Relaxed structures from a DFT study of the reaction SiH3Cl* → SiH2Cl* + H* on Si-terminated tetragonal MoSi2(112) precovered with 12.1 O per nm²

They can include metastable forms and reference structures, such as a clean host or a free molecule. Learned potentials proposed many of the starting structures, and made any amorphous part.

A slab (Mo24O15Si60), relaxed in rev-vdW-DF2 with the first 48 atoms held:
99
Lattice="12.8556 0 0 -3.222 9.6417 0 0 0 27.5" pbc="T T F"
Si 3.178 3.18 6
Si 9.606 3.18 6
Si -0.039 6.394 6
Si 6.389 6.394 6
Si 3.172 9.608 6
Si 9.6 9.608 6
Si 5.609 2.397 6.673
Si 12.036 2.397 6.673
Si 2.392 5.611 6.673
Si 8.82 5.611 6.673
Si -0.825 8.825 6.673
Si 5.603 8.825 6.673
Mo 1.581 1.583 7.321
Mo 8.009 1.583 7.321
Mo 4.793 4.797 7.321
Mo 11.22 4.797 7.321
Mo 1.576 8.011 7.321
Mo 8.004 8.011 7.321
Si 3.982 0.769 7.968
Si 10.41 0.769 7.968
Si 0.765 3.983 7.968
Si 7.193 3.983 7.968
Si 3.977 7.197 7.968
Si 10.404 7.197 7.968
Si 3.196 3.199 8.641
Si 9.624 3.199 8.641
Si -0.02 6.413 8.641
Si 6.407 6.413 8.641
Si 3.191 9.627 8.641
Si 9.619 9.627 8.641
Mo 5.597 2.385 9.289
Mo 12.024 2.385 9.289
Mo 2.38 5.599 9.289
Mo 8.808 5.599 9.289
Mo -0.836 8.813 9.289
Mo 5.591 8.813 9.289
Si 1.57 1.571 9.937
Si 7.997 1.571 9.937
Si 4.781 4.785 9.937
Si 11.209 4.785 9.937
Si 1.564 7.999 9.937
Si 7.992 7.999 9.937
Si 4 0.787 10.609
Si 10.428 0.787 10.609
Si 0.784 4.001 10.609
Si 7.212 4.001 10.609
Si 3.995 7.215 10.609
Si 10.423 7.215 10.609
Mo 3.185 3.187 11.214
Mo 9.627 3.193 11.187
Mo -0.038 6.415 11.19
Mo 6.405 6.423 11.194
Mo 3.187 9.622 11.223
Mo 9.616 9.621 11.244
Si -0.856 8.805 11.946
Si 5.583 2.376 12.025
Si 12.016 2.43 12
Si 2.351 5.616 11.997
Si 8.848 5.558 11.985
Si 5.609 8.804 12.118
Si 8.115 1.676 12.524
Si -1.562 4.909 12.53
Si 4.89 4.866 12.495
Si 1.665 8.046 12.528
Si 8.062 8.085 12.528
Si 1.658 1.642 12.554
Mo 0.766 4.024 13.113
Mo 7.249 3.983 13.108
Mo 3.981 7.183 13.13
Mo 3.981 0.726 13.212
Mo 10.479 0.807 13.204
Mo 10.366 7.247 13.214
Si 12.579 0.557 14.428
Si -0.691 8.72 14.441
Si 3.645 2.711 14.598
Si 8.635 5.81 14.554
Si 3.575 9.065 14.551
O 5.822 0.788 14.668
O 2.65 4.037 14.729
O 6.927 5.523 14.697
O -2.396 8.973 14.788
Si 6.391 2.447 14.941
O 10.38 2.644 14.852
O -0.778 7.065 14.881
Si -0.822 3.204 14.975
Si 8.836 3.351 15.044
Si 0.167 5.625 15.018
Si 3.047 5.743 15.02
Si 5.554 6.501 15.005
Si 6.21 9.112 14.959
O -0.098 1.774 15.552
O 4.942 2.998 15.588
O 4.744 9.545 15.617
O 1.59 6.134 15.746
O 6.506 7.695 15.745
O 9.215 4.813 15.767
O 7.704 2.532 15.987
O -0.667 4.522 16
O 4.409 5.788 16.021
